Relaxed point defects in Li3Ga6N7 (R-3m)

Each is one defect in a periodic cell, named by the atoms that it adds and removes. Nearby atoms may have rearranged, and its site needn't be the most stable one. Unless it was free, the lattice is the bulk crystal's, which may come from another functional.

N in place of one Li atom (Ga42Li20N50, charge +2), loosely relaxed in r2SCAN:
112
Lattice="-6.4768 -5.609 0 1.6192 -8.4136 0 -3.2384 -1.8697 18.4549" pbc="T T T"
N -4.923 -8.47 0.002
N -1.607 -8.46 0.037
N -3.258 -5.692 0.015
N -0.015 -0.041 -0.001
N -3.058 -11.215 0.265
Li -3.245 -7.56 0.472
Li 0.016 -7.489 0.453
Li -4.769 -4.693 0.501
Li -1.818 -4.499 0.489
Li -4.818 -10.306 0.556
Li -0.063 -1.907 0.634
Li -1.498 -10.249 0.863
Ga -3.23 -5.634 2.032
Ga -0.017 -5.58 2.011
Ga -4.846 -8.423 2.073
Ga -1.595 -8.364 2.124
Ga -6.467 -5.589 2.052
Ga -3.155 -11.206 2.461
N -4.858 -10.285 2.592
N -6.445 -7.456 2.607
N -3.241 -7.479 2.592
N 0.031 -7.438 2.584
N -4.841 -4.702 2.613
N -1.63 -4.691 2.6
N -1.591 -10.184 2.755
Ga -1.629 -2.786 2.911
Ga -4.875 -10.285 4.644
Ga -3.205 -7.493 4.614
Ga 0.04 -7.476 4.612
Ga -6.359 -7.444 4.746
Ga -1.6 -4.798 4.724
Ga -4.845 -4.719 4.652
N -1.547 -2.848 4.937
N -3.267 -11.259 5.078
Ga -1.62 -10.236 5.125
N -4.791 -8.438 5.16
N -1.577 -8.318 5.178
N -6.463 -5.604 5.184
N -3.245 -5.643 5.166
N 0.039 -5.64 5.182
Ga -6.441 -11.256 7.205
Ga -3.275 -11.28 7.179
Ga -4.806 -8.443 7.182
Ga -1.583 -8.328 7.197
Ga -6.453 -5.612 7.217
Ga -3.233 -5.641 7.175
N -1.587 -10.298 7.288
Ga -1.54 -2.854 7.265
N -6.438 -7.497 7.699
N -1.603 -4.705 7.704
N -6.436 -13.103 7.849
N -4.837 -10.301 7.777
N -3.222 -7.49 7.803
N -4.829 -4.694 7.785
Li -4.675 -6.633 9.231
Li -6.426 -14.837 9.308
Li -4.844 -12.025 9.268
Li -6.402 -9.43 9.255
Li -3.387 -9.293 9.275
Li -1.642 -6.562 9.267
Li -3.23 -3.918 9.258
N -4.83 -8.423 10.633
N -1.639 -2.815 10.582
N -6.46 -11.197 10.747
N -3.23 -11.207 10.665
N -1.608 -8.403 10.727
N -3.225 -5.621 10.681
N -6.484 -5.614 11.032
Ga -1.606 -10.288 11.245
Ga -6.48 -7.575 11.228
Ga -6.517 -13.04 11.307
Ga -4.83 -10.264 11.297
Ga -3.247 -7.48 11.29
Ga -1.625 -4.652 11.27
Ga -4.807 -4.64 11.276
N -6.485 -7.614 13.203
N -8.108 -10.265 13.295
N -4.826 -10.269 13.302
N -1.6 -10.286 13.285
N -3.272 -7.482 13.315
N -4.8 -4.646 13.31
N -6.515 -13.057 13.439
Ga -6.438 -5.704 13.431
Ga -6.47 -11.136 13.748
Ga -3.218 -11.2 13.788
Ga -8.09 -8.412 13.843
Ga -1.677 -8.443 13.766
Ga -3.21 -5.62 13.791
Ga -4.88 -8.415 13.853
N -6.433 -5.794 15.454
Ga -6.351 -13.14 15.707
N -6.466 -11.201 15.832
N -3.241 -11.223 15.836
N -8.084 -8.426 15.883
N -4.854 -8.416 15.893
N -1.591 -8.432 15.875
N -3.241 -5.621 15.866
Ga -4.973 -4.75 16.004
Ga -8.094 -10.291 16.366
Ga -4.859 -10.267 16.389
Ga -1.61 -10.309 16.381
Ga -3.228 -7.502 16.375
Ga -6.477 -7.423 16.459
N -5.368 -13.158 17.762
Li -3.302 -11.28 17.847
Li -3.25 -5.646 17.848
Li -7.998 -13.982 17.885
Li -6.449 -11.303 17.864
Li -8.123 -8.467 17.977
Li -4.855 -8.404 18.013
N -5.668 -4.789 17.976
N -3.232 -7.439 18.449

N in place of one Li atom (Ga42Li20N50, charge -2), loosely relaxed in r2SCAN:
112
Lattice="-6.4768 -5.609 0 1.6192 -8.4136 0 -3.2384 -1.8697 18.4549" pbc="T T T"
N -3.202 -5.773 0.058
N -1.476 -2.761 0.052
Li -1.619 -10.537 0.324
Li -4.65 -4.557 0.346
Li -1.778 -4.588 0.327
Li 0.053 -7.463 0.438
N -3.464 -11.095 0.463
Li -3.21 -7.611 0.455
Li 0.074 -1.842 0.507
Li -4.982 -10.224 0.606
Ga -1.576 -8.509 1.985
Ga -3.215 -5.66 2.019
Ga -6.403 -5.567 1.998
Ga -0.032 -5.623 2.016
Ga -1.579 -2.814 2.026
Ga -4.821 -8.426 2.068
Ga -3.204 -11.243 2.283
N -6.437 -7.461 2.576
N -3.182 -7.533 2.585
N 0.023 -7.498 2.551
N -1.62 -4.687 2.592
N -4.905 -10.28 2.656
N -1.535 -10.302 2.687
N -4.804 -4.745 2.684
Ga -6.448 -7.485 4.601
Ga -3.195 -7.506 4.608
Ga 0.024 -7.498 4.587
Ga -1.601 -4.694 4.607
Ga -4.865 -10.289 4.651
Ga -1.562 -10.291 4.669
Ga -4.829 -4.723 4.668
N -3.214 -11.235 5.122
N -4.826 -8.415 5.143
N 0.01 -5.642 5.147
N -1.58 -8.421 5.161
N -6.469 -5.631 5.154
N -3.196 -5.645 5.159
N -1.566 -2.836 5.155
Ga -6.467 -11.252 7.168
Ga -3.216 -11.234 7.166
Ga -4.835 -8.425 7.168
Ga -1.592 -8.424 7.18
Ga -6.465 -5.63 7.178
Ga -3.208 -5.633 7.175
Ga -1.574 -2.829 7.171
N -4.847 -10.302 7.726
N -1.591 -10.303 7.724
N -4.839 -4.69 7.719
N -6.457 -13.105 7.785
N -6.45 -7.493 7.764
N -3.219 -7.499 7.766
N -1.596 -4.693 7.765
Li -4.858 -12.125 9.226
Li -6.464 -9.395 9.223
Li -3.263 -9.353 9.245
Li -4.817 -6.594 9.213
Li -1.663 -6.532 9.243
Li -3.177 -3.706 9.214
Li -1.628 -0.945 9.233
N -6.481 -11.199 10.747
N -3.249 -11.2 10.661
N -4.858 -8.413 10.664
N -1.634 -8.406 10.75
N -3.237 -5.613 10.661
N -1.646 -2.804 10.662
N -6.485 -5.606 10.757
Ga -4.841 -4.651 11.248
Ga -6.494 -13.072 11.291
Ga -4.85 -10.263 11.297
Ga -1.636 -10.287 11.29
Ga -6.493 -7.507 11.253
Ga -3.27 -7.461 11.294
Ga -1.649 -4.657 11.29
N -6.498 -7.522 13.249
N -4.836 -4.641 13.247
N -6.496 -13.078 13.348
N -8.135 -10.257 13.312
N -4.846 -10.261 13.318
N -1.641 -10.292 13.314
N -3.293 -7.448 13.314
Ga -6.426 -5.642 13.687
Ga -6.494 -11.167 13.782
Ga -1.681 -8.418 13.781
Ga -3.251 -11.231 13.877
Ga -8.104 -8.392 13.872
Ga -4.893 -8.399 13.892
Ga -3.267 -5.583 13.878
N -6.372 -5.669 15.609
N -6.507 -11.163 15.781
N -1.694 -8.42 15.779
N -3.257 -11.239 15.907
N -8.096 -8.369 15.901
N -4.899 -8.403 15.914
N -3.264 -5.583 15.901
Ga -6.416 -13.128 16
Ga -8.101 -10.259 16.415
Ga -4.89 -10.297 16.42
Ga -1.632 -10.253 16.423
Ga -3.262 -7.471 16.409
Ga -6.51 -7.332 16.544
Ga -4.996 -4.716 16.532
N -5.952 -13.412 17.75
Li -7.944 -13.916 17.926
Li -6.485 -11.426 17.921
Li -3.196 -11.224 17.998
Li -4.85 -8.465 17.981
Li -8.075 -8.421 17.992
Li -3.219 -5.6 17.953
N -4.826 -10.368 18.445
N -8.084 -10.297 18.446
N -3.277 -7.47 18.439
N -9.656 -7.435 18.447

N in place of one Li atom (Ga42Li20N50, charge -4), loosely relaxed in r2SCAN:
112
Lattice="-6.4768 -5.609 0 1.6192 -8.4136 0 -3.2384 -1.8697 18.4549" pbc="T T T"
N -6.492 -5.633 0.11
Li -3.266 -7.464 0.417
Li -4.764 -10.414 0.505
Li -1.568 -10.41 0.544
Li 0.025 -7.502 0.468
Li -1.641 -4.572 0.514
Li -4.86 -4.591 0.554
Li -0.132 -1.919 0.554
Ga -4.87 -8.435 1.94
Ga -1.61 -8.442 1.981
Ga -6.44 -5.62 2.007
Ga -3.25 -5.61 2.029
Ga -0.027 -5.611 1.986
N -4.916 -10.264 2.537
N -1.603 -10.245 2.5
N -3.256 -7.511 2.504
N 0.002 -7.474 2.538
N -1.629 -4.771 2.504
Ga -3.203 -11.265 2.631
N -6.419 -7.487 2.577
N -4.843 -4.754 2.604
Ga -1.637 -2.881 2.654
Ga -3.256 -7.426 4.483
Ga -0.001 -7.433 4.49
N -3.268 -11.192 4.626
Ga -4.895 -10.222 4.558
Ga -6.434 -7.457 4.573
N -1.586 -2.831 4.635
Ga -1.61 -10.235 4.912
N -1.632 -8.24 5.02
Ga -4.902 -4.637 5.013
N -6.575 -5.641 5.148
Ga -1.605 -4.657 5.118
N -6.386 -11.236 5.164
N -4.837 -8.384 5.169
N -3.266 -5.647 5.157
N -1.604 -10.23 6.8
Ga -1.639 -8.326 7.004
Ga -4.874 -8.436 7.15
Ga -6.578 -5.695 7.134
Ga -6.345 -11.252 7.151
Ga -3.262 -5.649 7.183
N -4.931 -4.669 7.276
N -1.568 -4.676 7.268
N -6.513 -13.099 7.811
Ga -3.003 -11.217 7.775
N -3.253 -7.496 7.809
Ga -1.838 -2.806 7.79
N -4.796 -10.279 7.887
N -6.503 -7.518 7.868
N -3.244 -2.84 9.113
Li -6.365 -14.583 9.287
Li -5.21 -12.174 9.282
Li -6.109 -9.368 9.27
Li -3.38 -8.989 9.256
Li -1.703 -6.744 9.267
Li -4.826 -6.643 9.279
N -6.481 -5.57 10.646
N -6.496 -11.222 10.652
N -4.84 -8.416 10.678
N -1.6 -8.416 10.697
N -3.261 -5.71 10.694
Ga -1.622 -10.434 10.767
Ga -1.681 -4.735 11.25
Ga -6.393 -7.409 11.346
Ga -4.821 -4.704 11.285
Ga -6.489 -13.077 11.355
N -3.296 -11.189 11.396
Ga -4.961 -10.242 11.401
N -8.031 -8.407 11.351
Ga -3.221 -7.522 11.372
N -6.448 -13.075 13.313
N -8.125 -10.394 13.289
N -3.241 -7.521 13.334
N -6.385 -7.435 13.337
N -4.845 -4.762 13.312
N -4.974 -10.227 13.374
Ga -8.068 -8.44 13.405
Ga -3.265 -11.224 13.483
N -1.597 -10.284 13.749
Ga -1.597 -8.382 13.837
Ga -6.515 -11.215 13.919
Ga -4.856 -8.407 13.949
Ga -6.456 -5.613 13.896
Ga -3.243 -5.646 13.888
Ga -1.616 -10.361 15.75
N -3.309 -11.257 15.781
N -1.624 -8.387 15.835
N -6.489 -5.651 15.832
N -6.472 -11.224 15.878
N -8.042 -8.479 15.871
N -4.842 -8.413 15.917
N -3.213 -5.639 15.856
Ga -6.473 -13.106 16.433
Ga -8.089 -10.287 16.426
Ga -4.836 -10.308 16.418
Ga -6.512 -7.504 16.429
Ga -4.865 -4.674 16.388
Ga -3.214 -7.486 16.451
Li -8.058 -14.182 17.856
Li -3.157 -11.205 17.874
Li -8.227 -8.364 17.927
Li -6.473 -5.622 17.917
Li -6.441 -11.266 17.99
Li -4.854 -8.387 17.986
Li -3.23 -5.621 17.966
N -6.46 -13.12 18.321
N -4.85 -4.692 18.279
N -8.096 -10.314 18.43
N -4.853 -10.276 18.423
N -6.492 -7.482 18.428
N -3.217 -7.499 18.425

N in place of one Li atom (Ga42Li20N50, charge +1, atomic moments summing to 0.7 μB), loosely relaxed in r2SCAN:
112
Lattice="-6.4768 -5.609 0 1.6192 -8.4136 0 -3.2384 -1.8697 18.4549" pbc="T T T"
N -4.97 -8.46 0.002
N -1.612 -8.438 0.034
N -3.266 -5.733 0.02
N -3.113 -11.174 0.329
Li -4.73 -4.643 0.424
Li -4.844 -10.278 0.533
Li -3.264 -7.581 0.462
Li 0.006 -7.49 0.454
Li -1.849 -4.525 0.473
Li -0.166 -1.926 0.616
Li -1.506 -10.233 0.825
Ga -6.459 -5.582 2.028
Ga -3.25 -5.639 2.025
Ga -0.026 -5.579 2.003
Ga -4.872 -8.419 2.054
Ga -1.606 -8.368 2.117
Ga -3.171 -11.206 2.351
N -4.876 -10.281 2.589
N -6.462 -7.451 2.6
N -3.257 -7.485 2.586
N 0.024 -7.44 2.576
N -4.846 -4.703 2.621
N -1.644 -4.7 2.597
N -1.611 -10.187 2.759
Ga -1.647 -2.79 2.884
Ga -4.877 -10.288 4.62
Ga -3.219 -7.491 4.605
Ga 0.035 -7.475 4.602
Ga -4.855 -4.705 4.637
Ga -6.374 -7.443 4.723
Ga -1.613 -4.799 4.709
N -1.558 -2.851 4.924
N -3.284 -11.258 5.102
Ga -1.638 -10.237 5.078
N -4.805 -8.438 5.152
N -1.587 -8.316 5.164
N -6.469 -5.604 5.176
N -3.257 -5.642 5.162
N 0.031 -5.636 5.172
Ga -6.445 -11.252 7.196
Ga -3.283 -11.275 7.173
Ga -4.813 -8.44 7.175
Ga -1.588 -8.333 7.185
Ga -6.455 -5.609 7.206
Ga -3.239 -5.64 7.172
Ga -1.551 -2.846 7.246
N -1.595 -10.296 7.279
N -6.446 -7.495 7.685
N -1.609 -4.699 7.694
N -6.443 -13.1 7.828
N -4.846 -10.295 7.777
N -3.227 -7.49 7.794
N -4.833 -4.692 7.779
Li -4.704 -6.612 9.243
Li -6.37 -14.796 9.311
Li -4.857 -12.073 9.273
Li -6.4 -9.444 9.257
Li -3.377 -9.286 9.277
Li -1.632 -6.575 9.274
Li -3.209 -3.911 9.262
N -4.819 -8.426 10.647
N -1.625 -2.824 10.602
N -6.449 -11.202 10.721
N -3.218 -11.211 10.67
N -1.597 -8.409 10.702
N -3.209 -5.628 10.682
N -6.473 -5.618 10.842
Ga -1.594 -10.287 11.246
Ga -6.468 -7.549 11.22
Ga -6.49 -13.055 11.297
Ga -4.826 -10.273 11.296
Ga -3.227 -7.488 11.293
Ga -4.816 -4.66 11.252
Ga -1.608 -4.664 11.278
N -6.47 -7.584 13.203
N -8.088 -10.278 13.304
N -4.827 -10.275 13.31
N -1.586 -10.284 13.297
N -3.237 -7.487 13.325
N -4.804 -4.657 13.273
N -6.48 -13.071 13.353
Ga -6.429 -5.693 13.536
Ga -6.458 -11.177 13.782
Ga -3.209 -11.209 13.79
Ga -8.073 -8.419 13.847
Ga -4.86 -8.413 13.848
Ga -1.621 -8.431 13.796
Ga -3.21 -5.616 13.801
N -6.403 -5.777 15.486
N -6.462 -11.212 15.846
N -3.235 -11.214 15.83
Ga -6.291 -13.146 15.939
N -8.072 -8.426 15.889
N -4.842 -8.41 15.89
N -1.554 -8.417 15.897
N -3.231 -5.617 15.861
Ga -4.953 -4.74 16.111
Ga -8.094 -10.297 16.404
Ga -4.857 -10.262 16.394
Ga -1.604 -10.305 16.393
Ga -3.213 -7.493 16.39
Ga -6.468 -7.42 16.484
N -5.358 -13.199 17.796
Li -3.319 -11.277 17.849
Li -8.009 -13.981 17.94
Li -6.408 -11.341 17.899
Li -3.346 -5.629 17.873
Li -8.147 -8.471 18.009
Li -4.856 -8.409 18.016
N -5.533 -4.77 18.043
N -3.242 -7.445 18.449
N -3.261 -1.9 18.45

N in place of one Li atom (Ga42Li20N50, charge -1, atomic moments summing to 0.7 μB), loosely relaxed in r2SCAN:
112
Lattice="-6.4768 -5.609 0 1.6192 -8.4136 0 -3.2384 -1.8697 18.4549" pbc="T T T"
N -1.599 -8.483 0.001
N -4.829 -8.443 -0.001
N -3.226 -5.715 0.02
N -1.483 -2.756 0.047
Li -1.765 -4.583 0.327
Li -1.598 -10.484 0.403
Li 0.043 -7.461 0.442
Li -4.7 -4.597 0.383
N -3.481 -11.141 0.467
Li -3.218 -7.565 0.472
Li 0.079 -1.841 0.502
Li -5.002 -10.231 0.622
Ga -1.575 -8.469 2.005
Ga -6.421 -5.562 2.005
Ga -3.214 -5.629 2.017
Ga -0.04 -5.614 2.03
Ga -1.57 -2.805 2.03
Ga -4.824 -8.405 2.083
Ga -3.204 -11.19 2.362
N -4.91 -10.261 2.649
N -3.188 -7.5 2.576
N 0.022 -7.48 2.554
N -6.438 -7.445 2.571
N -4.814 -4.7 2.631
N -1.623 -4.671 2.585
N -1.529 -10.275 2.669
Ga -6.45 -7.468 4.605
Ga -3.198 -7.486 4.612
Ga 0.023 -7.477 4.597
Ga -1.606 -4.676 4.61
Ga -4.879 -10.267 4.664
Ga -1.555 -10.267 4.676
Ga -4.833 -4.706 4.654
N -3.216 -11.215 5.078
N -4.828 -8.396 5.131
N -1.582 -8.401 5.149
N -6.467 -5.612 5.135
N -3.206 -5.624 5.138
N 0.003 -5.623 5.141
N -1.567 -2.818 5.144
Ga -6.47 -11.239 7.168
Ga -3.217 -11.223 7.155
Ga -4.836 -8.409 7.165
Ga -1.595 -8.408 7.177
Ga -6.464 -5.616 7.17
Ga -3.211 -5.619 7.168
Ga -1.577 -2.816 7.168
N -4.845 -10.288 7.703
N -1.597 -10.29 7.701
N -4.84 -4.674 7.702
N -6.457 -13.094 7.774
N -6.452 -7.477 7.754
N -3.221 -7.484 7.756
N -1.601 -4.679 7.754
Li -4.852 -12.14 9.225
Li -6.469 -9.381 9.224
Li -3.271 -9.366 9.237
Li -4.817 -6.601 9.214
Li -8.085 -6.545 9.233
Li -1.657 -6.534 9.241
Li -3.183 -3.717 9.21
N -3.243 -11.221 10.669
N -4.856 -8.434 10.674
N -3.233 -5.63 10.671
N -1.638 -2.825 10.675
N -6.477 -11.225 10.762
N -1.626 -8.424 10.77
N -6.482 -5.625 10.767
Ga -6.486 -13.094 11.299
Ga -4.847 -10.286 11.294
Ga -1.63 -10.308 11.286
Ga -6.488 -7.522 11.258
Ga -3.265 -7.479 11.29
Ga -4.839 -4.671 11.253
Ga -1.642 -4.679 11.289
N -8.124 -10.286 13.325
N -4.842 -10.29 13.326
N -1.637 -10.32 13.32
N -6.489 -7.541 13.266
N -3.284 -7.474 13.319
N -4.834 -4.671 13.261
N -6.488 -13.106 13.39
Ga -6.417 -5.667 13.705
Ga -6.485 -11.192 13.786
Ga -1.681 -8.449 13.769
Ga -3.245 -11.259 13.868
Ga -8.1 -8.419 13.855
Ga -4.88 -8.429 13.87
Ga -3.259 -5.611 13.868
N -6.385 -5.684 15.66
N -6.491 -11.212 15.818
N -1.689 -8.449 15.793
N -3.253 -11.26 15.905
N -8.09 -8.404 15.893
N -4.883 -8.432 15.902
N -3.261 -5.606 15.899
Ga -6.435 -13.173 15.956
Ga -8.1 -10.29 16.4
Ga -4.872 -10.313 16.414
Ga -1.632 -10.289 16.406
Ga -3.261 -7.484 16.401
Ga -6.482 -7.404 16.487
Ga -4.971 -4.726 16.528
N -5.982 -13.266 17.803
Li -7.992 -13.928 17.911
Li -6.477 -11.342 17.926
Li -3.198 -11.219 17.996
Li -4.857 -8.457 17.981
Li -8.075 -8.431 17.964
Li -3.216 -5.602 17.951
N -3.28 -7.47 18.44
N -9.653 -7.429 18.438

N in place of one Li atom (Ga42Li20N50, charge -3, atomic moments summing to 0.8 μB), loosely relaxed in r2SCAN:
112
Lattice="-6.4768 -5.609 0 1.6192 -8.4136 0 -3.2384 -1.8697 18.4549" pbc="T T T"
N -6.491 -5.635 0.11
Li -3.267 -7.475 0.407
Li -4.795 -10.392 0.496
Li 0.019 -7.5 0.463
Li -4.867 -4.619 0.546
Li -1.63 -4.57 0.515
Li -0.126 -1.929 0.549
Li -1.543 -10.391 0.553
Ga -4.871 -8.428 1.948
Ga -1.604 -8.432 1.986
Ga -6.468 -5.642 1.993
Ga -3.229 -5.63 1.992
Ga -0.033 -5.615 1.991
Ga -3.212 -11.22 2.499
N -4.928 -10.26 2.531
N -1.591 -10.231 2.528
N -3.252 -7.51 2.517
N -1.636 -4.776 2.536
N -6.419 -7.488 2.596
N 0.009 -7.475 2.554
N -4.842 -4.757 2.583
Ga -1.63 -2.879 2.661
Ga -3.25 -7.452 4.502
Ga 0.013 -7.456 4.511
N -3.27 -11.234 4.596
Ga -4.888 -10.259 4.556
Ga -6.423 -7.476 4.604
Ga -4.876 -4.715 4.601
N -1.584 -2.834 4.666
Ga -1.633 -10.265 4.864
N -1.621 -8.282 5.032
N -6.51 -5.629 5.143
Ga -1.616 -4.683 5.085
N -4.823 -8.42 5.165
N -3.304 -5.65 5.175
N 0.079 -5.646 5.168
N -1.646 -10.259 6.832
Ga -1.64 -8.333 7.005
Ga -6.524 -5.676 7.123
Ga -6.357 -11.275 7.156
Ga -4.856 -8.452 7.15
Ga -3.311 -5.638 7.188
N -1.593 -4.701 7.285
N -4.941 -4.761 7.745
Ga -1.771 -2.821 7.677
N -6.505 -13.131 7.791
Ga -3.046 -11.269 7.765
N -6.508 -7.54 7.793
N -3.24 -7.504 7.786
N -4.79 -10.306 7.867
N -3.167 -2.526 9.028
Li -4.862 -6.393 9.235
Li -6.438 -14.622 9.269
Li -5.109 -12.327 9.262
Li -6.087 -9.412 9.272
Li -3.361 -8.939 9.265
Li -1.706 -6.706 9.261
N -6.486 -11.217 10.652
N -4.844 -8.421 10.687
N -1.617 -8.375 10.727
N -3.26 -5.677 10.698
N -6.497 -5.58 10.665
Ga -1.622 -10.339 10.834
N -3.266 -11.195 11.33
N -8.065 -8.41 11.316
Ga -6.404 -7.421 11.335
Ga -4.831 -4.714 11.312
Ga -1.667 -4.744 11.281
Ga -6.486 -13.061 11.362
Ga -4.944 -10.249 11.391
Ga -3.249 -7.49 11.378
N -6.45 -13.07 13.321
N -8.117 -10.383 13.307
N -3.251 -7.501 13.342
N -6.396 -7.44 13.33
N -4.855 -4.752 13.322
N -4.962 -10.237 13.363
Ga -8.076 -8.431 13.429
Ga -3.261 -11.219 13.499
N -1.604 -10.262 13.738
Ga -1.604 -8.361 13.844
Ga -6.505 -11.216 13.93
Ga -4.859 -8.411 13.938
Ga -6.467 -5.616 13.902
Ga -3.245 -5.631 13.9
N -3.305 -11.256 15.791
Ga -1.617 -10.354 15.752
N -6.497 -5.648 15.848
N -6.472 -11.233 15.895
N -8.045 -8.478 15.868
N -4.847 -8.415 15.913
N -1.62 -8.384 15.854
N -3.218 -5.638 15.865
Ga -8.09 -10.287 16.427
Ga -4.835 -10.308 16.421
Ga -6.513 -7.504 16.424
Ga -4.868 -4.673 16.397
Ga -6.475 -13.108 16.464
Ga -3.22 -7.489 16.451
Li -8.071 -14.175 17.877
Li -3.152 -11.204 17.875
Li -8.232 -8.371 17.921
Li -6.471 -5.622 17.939
Li -6.441 -11.265 18.003
Li -4.857 -8.388 17.983
Li -3.235 -5.619 17.958
N -4.852 -4.691 18.292
N -6.462 -13.119 18.387
N -8.1 -10.313 18.434
N -4.851 -10.278 18.431
N -6.494 -7.486 18.434
N -3.227 -7.497 18.432

N in place of one Ga atom (Ga41Li21N50, charge +2), loosely relaxed in r2SCAN:
112
Lattice="-6.4768 -5.609 0 1.6192 -8.4136 0 -3.2384 -1.8697 18.4549" pbc="T T T"
Li -4.859 -10.285 0.435
Li -1.62 -10.278 0.435
Li -3.246 -7.477 0.435
Li -1.622 -4.672 0.43
Li 0.069 -7.516 0.524
Li -4.929 -4.717 0.524
Li -0.006 -1.786 0.524
Ga -3.228 -11.212 1.985
Ga -4.861 -8.425 1.985
Ga -1.634 -8.406 1.985
Ga -3.228 -5.611 1.988
Ga -0.006 -5.597 1.988
Ga -1.63 -2.813 1.989
N -6.483 -7.562 2.548
N -0.079 -7.432 2.546
Ga -6.479 -5.608 2.473
N -4.786 -4.631 2.546
N -4.853 -10.289 2.567
N -1.62 -10.269 2.567
N -3.257 -7.48 2.568
N -1.622 -4.672 2.569
Ga -4.862 -10.275 4.559
Ga -1.628 -10.278 4.559
Ga -6.478 -7.499 4.58
Ga -3.238 -7.478 4.563
Ga -0.021 -7.471 4.576
N -6.474 -5.608 4.576
Ga -4.841 -4.656 4.576
Ga -1.619 -4.671 4.565
N -3.249 -11.215 5.15
N -3.237 -5.606 5.14
N 0 -5.611 5.136
N -1.622 -2.803 5.138
N -4.853 -8.405 5.157
N -1.617 -8.419 5.152
Ga -6.421 -11.165 7.093
Ga -3.378 -11.172 7.115
Ga -1.572 -8.55 7.123
Ga -4.747 -8.32 7.125
Ga -3.193 -5.693 7.093
Ga -1.718 -2.798 7.089
N -6.08 -13.347 7.547
N -6.469 -6.989 7.539
N -6.476 -5.62 7.498
N -5.304 -4.914 7.534
N -1.616 -4.666 7.743
N -1.699 -10.385 7.773
N -4.916 -10.176 7.78
N -3.11 -7.481 7.778
Li -3.228 -9.357 9.339
Li -4.871 -12.124 9.424
Li -6.426 -9.607 9.366
Li -8.104 -6.554 9.427
Li -4.807 -6.56 9.43
Li -1.86 -6.486 9.376
Li -3.054 -3.556 9.373
N -6.473 -11.223 10.697
N -3.237 -11.221 10.693
N -4.859 -8.412 10.689
N -1.618 -8.41 10.698
N -6.478 -5.61 10.693
N -3.245 -5.612 10.696
N -1.618 -2.8 10.697
Ga -6.486 -13.084 11.333
Ga -4.85 -10.276 11.343
Ga -1.63 -10.272 11.346
Ga -6.477 -7.484 11.328
Ga -3.244 -7.489 11.349
Ga -4.858 -4.669 11.329
Ga -1.624 -4.674 11.338
N -6.477 -13.087 13.334
N -8.101 -10.284 13.331
N -4.862 -10.279 13.336
N -1.625 -10.282 13.335
N -6.479 -7.481 13.33
N -3.243 -7.478 13.338
N -4.862 -4.675 13.331
Ga -6.479 -11.22 13.856
Ga -3.241 -11.222 13.861
Ga -8.096 -8.413 13.857
Ga -4.859 -8.413 13.863
Ga -1.618 -8.414 13.86
Ga -6.477 -5.614 13.855
Ga -3.243 -5.609 13.858
N -6.477 -11.217 15.88
N -3.247 -11.226 15.866
N -8.087 -8.418 15.864
N -4.85 -8.413 15.885
N -1.621 -8.404 15.866
N -6.48 -5.616 15.883
N -3.242 -5.603 15.884
Ga -6.483 -13.09 16.402
Ga -8.1 -10.275 16.403
Ga -4.853 -10.283 16.404
Ga -1.622 -10.282 16.425
Ga -6.477 -7.487 16.41
Ga -3.234 -7.471 16.412
Ga -4.869 -4.671 16.41
Li -6.479 -11.217 17.947
Li -8.096 -14.037 17.957
Li -3.228 -11.209 17.957
Li -8.112 -8.406 17.957
Li -4.829 -8.429 17.975
Li -6.509 -5.627 17.973
Li -3.241 -5.572 17.974
N -6.483 -13.085 18.441
N -8.095 -10.279 18.441
N -4.859 -10.286 18.442
N -1.622 -10.283 18.384
N -6.474 -7.488 18.443
N -3.234 -7.468 18.443
N -4.872 -4.672 18.444
